Relaxed surfaces of Pd9Te4 (P21/c)

Miller indices refer to the conventional cell with roughly a = 7.5 Å, b = 13.9 Å, c = 8.8 Å, beta = 92.0°. A slab's termination, or an adsorbate's site, needn't be the most stable one. Unless it was free, the lattice is the bulk crystal's, which may come from another functional.

A (110) slab (72 Pd and 32 Te atoms), relaxed in RPBE with the first 52 atoms held:
104
Lattice="9.1146 0 0 0.2118 16.2231 0 0 0 27.4664" pbc="T T F"
Te 1.015 2.314 6.116
Pd 2.998 4.021 6.372
Te 5.76 10.836 6.351
Pd 3.416 1.154 6.479
Te 5.452 2.962 6.616
Te 3.235 6.74 6.751
Pd 8.248 11.6 7.015
Pd 6.045 13.47 6.981
Te 7.727 6.728 7.07
Pd 0.83 8.236 7.075
Pd 3.63 12.138 7.233
Pd 6.066 0.506 7.331
Pd 8.006 2.895 7.498
Pd 0.736 5.289 7.589
Te 3.655 14.802 7.559
Te 8.191 14.862 7.643
Pd 1.08 0.13 7.81
Pd 3.887 9.336 7.787
Te 1.476 10.733 7.797
Pd 7.196 9.173 7.954
Pd 1.258 13.418 8.206
Pd 5.417 7.068 8.527
Pd 1.564 2.77 8.782
Pd 3.77 4.77 8.908
Pd 3.673 0.883 9.247
Pd 2.295 7.233 9.161
Pd 5.679 2.806 9.283
Pd 7.728 12.852 9.375
Pd 5.755 14.959 9.399
Pd 7.891 0.81 9.522
Pd 8.304 6.62 9.868
Pd 3.018 11.565 10.032
Pd 5.718 10.412 10.124
Pd 8.229 3.67 10.191
Pd 2.963 14.621 10.306
Te 1.408 4.982 10.375
Te 5.965 5.291 10.54
Te 8.247 9.229 10.547
Te 1.39 0.854 10.752
Te 3.379 8.946 10.788
Te 5.637 0.811 11.121
Te 0.828 12.891 11.07
Te 5.385 12.938 11.095
Pd 3.361 2.989 11.183
Pd 5.993 7.9 11.436
Pd 3.672 6.174 11.527
Pd 7.575 14.538 11.618
Pd 1.129 7.476 11.778
Pd 7.681 11.533 11.947
Pd 8.166 1.119 12.339
Pd 6.203 3.258 12.255
Pd 1.408 10.494 12.321
Pd 7.913 5.706 12.612
Pd 1.184 15.044 12.651
Pd 3.248 12.937 12.757
Pd 5.113 10.517 12.925
Pd 1.628 4.734 13.059
Pd 1.736 1.761 13.265
Pd 7.985 8.837 13.251
Pd 3.284 8.348 13.548
Te 3.932 3.525 13.809
Pd 6.048 13.193 13.783
Te 3.656 15.449 13.809
Te 8.466 3.34 13.971
Te 5.725 7.026 14.11
Te 8.005 15.381 14.185
Pd 0.811 12.526 14.277
Te 0.869 7.057 14.429
Te 3.156 10.967 14.649
Pd 6.495 1.726 14.731
Te 7.627 11.151 14.669
Pd 3.308 5.902 15.205
Pd 0.807 9.682 15.244
Pd 3.671 1.422 15.36
Pd 7.618 5.48 15.44
Pd 1.47 15.962 15.369
Pd 5.762 9.304 15.462
Pd 5.65 15.352 15.614
Pd 1.415 3.208 15.709
Pd 3.23 13.531 15.718
Pd 7.967 13.49 16.055
Pd 5.195 3.892 16.258
Pd 3.166 8.501 16.628
Pd 7.863 0.078 16.82
Pd 7.826 2.994 16.983
Pd 5.459 6.681 16.986
Pd 1.119 6.522 17.122
Pd 7.908 8.138 17.102
Pd 4.073 11.141 17.15
Pd 1.097 11.881 17.342
Te 5.599 1.334 17.408
Pd 7.403 10.94 17.427
Pd 5.657 13.452 17.637
Pd 3.573 15.827 17.552
Te 0.983 1.277 17.666
Pd 3.291 2.559 17.94
Te 3.334 5.225 17.945
Pd 0.966 14.672 17.882
Te 0.992 9.277 17.981
Te 7.857 5.514 18.08
Te 5.51 9.13 18.189
Pd 0.933 3.987 18.395
Te 3.173 13.324 18.53
Te 8.061 13.188 18.742

A (110) slab with OH added as an adsorbate (1 H, 1 O, 72 Pd and 32 Te atoms), relaxed in RPBE with the first 52 atoms held:
106
Lattice="9.1146 0 0 0.2118 16.2231 0 0 0 27.4664" pbc="T T F"
Te 1.015 2.314 6.116
Pd 2.998 4.021 6.372
Te 5.76 10.836 6.351
Pd 3.416 1.154 6.479
Te 5.452 2.962 6.616
Te 3.235 6.74 6.751
Pd 8.248 11.6 7.015
Pd 6.045 13.47 6.981
Te 7.727 6.728 7.07
Pd 0.83 8.236 7.075
Pd 3.63 12.138 7.233
Pd 6.066 0.506 7.331
Pd 8.006 2.895 7.498
Pd 0.736 5.289 7.589
Te 3.655 14.802 7.559
Te 8.191 14.862 7.643
Pd 1.08 0.13 7.81
Pd 3.887 9.336 7.787
Te 1.476 10.733 7.797
Pd 7.196 9.173 7.954
Pd 1.258 13.418 8.206
Pd 5.417 7.068 8.527
Pd 1.564 2.77 8.782
Pd 3.77 4.77 8.908
Pd 3.673 0.883 9.247
Pd 2.295 7.233 9.161
Pd 5.679 2.806 9.283
Pd 7.728 12.852 9.375
Pd 5.755 14.959 9.399
Pd 7.891 0.81 9.522
Pd 8.304 6.62 9.868
Pd 3.018 11.565 10.032
Pd 5.718 10.412 10.124
Pd 8.229 3.67 10.191
Pd 2.963 14.621 10.306
Te 1.408 4.982 10.375
Te 5.965 5.291 10.54
Te 8.247 9.229 10.547
Te 1.39 0.854 10.752
Te 3.379 8.946 10.788
Te 5.637 0.811 11.121
Te 0.828 12.891 11.07
Te 5.385 12.938 11.095
Pd 3.361 2.989 11.183
Pd 5.993 7.9 11.436
Pd 3.672 6.174 11.527
Pd 7.575 14.538 11.618
Pd 1.129 7.476 11.778
Pd 7.681 11.533 11.947
Pd 8.166 1.119 12.339
Pd 6.203 3.258 12.255
Pd 1.408 10.494 12.321
Pd 7.907 5.711 12.631
Pd 1.167 15.062 12.581
Pd 3.252 12.977 12.768
Pd 5.133 10.541 12.931
Pd 1.612 4.728 13.051
Pd 1.719 1.755 13.335
Pd 7.98 8.845 13.256
Pd 3.312 8.37 13.537
Te 3.921 3.427 13.84
Pd 6.034 13.224 13.798
Te 3.612 15.482 13.855
Te 8.468 3.331 13.976
Te 5.761 7.011 14.119
Pd 0.787 12.579 14.242
Te 7.884 15.402 14.172
Te 0.937 7.13 14.393
Te 3.15 10.984 14.626
Te 7.598 11.164 14.677
Pd 6.42 1.753 14.769
Pd 3.392 5.86 15.1
Pd 0.799 9.731 15.24
Pd 1.342 15.655 15.31
Pd 7.515 5.356 15.469
Pd 5.726 9.294 15.47
Pd 3.509 1.419 15.578
Pd 3.227 13.481 15.747
Pd 5.58 15.367 15.675
Pd 1.446 3.485 15.8
Pd 7.964 13.511 16.053
Pd 5.102 3.81 16.411
Pd 3.094 8.361 16.654
Pd 7.819 0.067 16.827
Pd 1.036 6.231 16.883
Pd 7.886 2.946 17.029
Pd 5.48 6.688 16.959
Pd 7.974 8.073 17.051
Pd 3.891 11.02 17.211
Te 1.066 1.219 17.321
Pd 7.418 10.887 17.424
Pd 1.047 11.903 17.366
Te 5.562 1.343 17.494
Pd 5.589 13.296 17.56
Pd 3.549 15.731 17.638
Te 3.313 5.252 17.842
Te 0.989 9.308 17.971
Pd 0.932 14.675 17.958
Te 7.858 5.454 18.106
Te 5.513 9.104 18.176
Pd 3.306 2.507 18.34
Te 3.132 13.264 18.588
Pd 0.929 4.039 18.692
Te 7.987 13.182 18.724
O 2.042 2.813 20.148
H 2.515 3.428 20.732

A (110) slab with OH added as an adsorbate (1 H, 1 O, 72 Pd and 32 Te atoms), relaxed in RPBE with the first 52 atoms held:
106
Lattice="9.1146 0 0 0.2118 16.2231 0 0 0 27.4664" pbc="T T F"
Te 1.015 2.314 6.116
Pd 2.998 4.021 6.372
Te 5.76 10.836 6.351
Pd 3.416 1.154 6.479
Te 5.452 2.962 6.616
Te 3.235 6.74 6.751
Pd 8.248 11.6 7.015
Pd 6.045 13.47 6.981
Te 7.727 6.728 7.07
Pd 0.83 8.236 7.075
Pd 3.63 12.138 7.233
Pd 6.066 0.506 7.331
Pd 8.006 2.895 7.498
Pd 0.736 5.289 7.589
Te 3.655 14.802 7.559
Te 8.191 14.862 7.643
Pd 1.08 0.13 7.81
Pd 3.887 9.336 7.787
Te 1.476 10.733 7.797
Pd 7.196 9.173 7.954
Pd 1.258 13.418 8.206
Pd 5.417 7.068 8.527
Pd 1.564 2.77 8.782
Pd 3.77 4.77 8.908
Pd 3.673 0.883 9.247
Pd 2.295 7.233 9.161
Pd 5.679 2.806 9.283
Pd 7.728 12.852 9.375
Pd 5.755 14.959 9.399
Pd 7.891 0.81 9.522
Pd 8.304 6.62 9.868
Pd 3.018 11.565 10.032
Pd 5.718 10.412 10.124
Pd 8.229 3.67 10.191
Pd 2.963 14.621 10.306
Te 1.408 4.982 10.375
Te 5.965 5.291 10.54
Te 8.247 9.229 10.547
Te 1.39 0.854 10.752
Te 3.379 8.946 10.788
Te 5.637 0.811 11.121
Te 0.828 12.891 11.07
Te 5.385 12.938 11.095
Pd 3.361 2.989 11.183
Pd 5.993 7.9 11.436
Pd 3.672 6.174 11.527
Pd 7.575 14.538 11.618
Pd 1.129 7.476 11.778
Pd 7.681 11.533 11.947
Pd 8.166 1.119 12.339
Pd 6.203 3.258 12.255
Pd 1.408 10.494 12.321
Pd 7.976 5.721 12.608
Pd 1.117 15.079 12.562
Pd 3.232 12.975 12.787
Pd 5.055 10.499 12.931
Pd 1.682 4.769 13.068
Pd 1.83 1.741 13.252
Pd 8.027 8.812 13.258
Pd 3.28 8.329 13.552
Te 3.992 3.527 13.823
Pd 5.978 13.147 13.819
Te 8.664 3.23 13.915
Te 3.361 15.577 13.939
Te 5.756 7.015 14.044
Pd 0.71 12.579 14.158
Te 7.808 15.373 14.186
Te 0.986 7.07 14.42
Te 7.663 11.155 14.662
Pd 6.568 1.764 14.847
Te 3.219 10.982 14.772
Pd 6.855 4.768 15.077
Pd 3.388 5.925 15.276
Pd 0.824 9.653 15.299
Pd 5.986 9.232 15.425
Pd 1.072 15.129 15.412
Pd 3.6 1.541 15.469
Pd 5.512 15.44 15.517
Pd 3.386 13.515 15.684
Pd 0.72 1.629 15.819
Pd 0.834 4.445 16.052
Pd 7.741 13.435 16.139
Pd 3.369 8.879 16.558
Pd 4.981 3.71 16.742
Pd 4.986 11.544 16.84
Pd 5.544 6.642 16.997
Pd 1.294 11.976 16.968
Pd 7.838 16.199 17.054
Pd 1.322 6.954 17.185
Pd 7.744 2.904 17.255
Pd 7.914 8.133 17.458
Pd 7.772 10.911 17.498
Pd 3.137 15.934 17.523
Te 5.28 1.181 17.586
Te 7.963 5.521 17.658
Pd 2.522 2.761 17.784
Te 3.264 5.304 17.987
Pd 5.578 14.272 17.969
Te 1.019 9.485 18.108
Pd 0.765 14.536 18.142
Te 5.585 9.222 18.159
Te 0.619 1.029 18.43
Te 3.163 13.337 18.409
Te 7.754 13.195 18.855
O 8.015 5.409 19.716
H 7.956 4.461 19.941
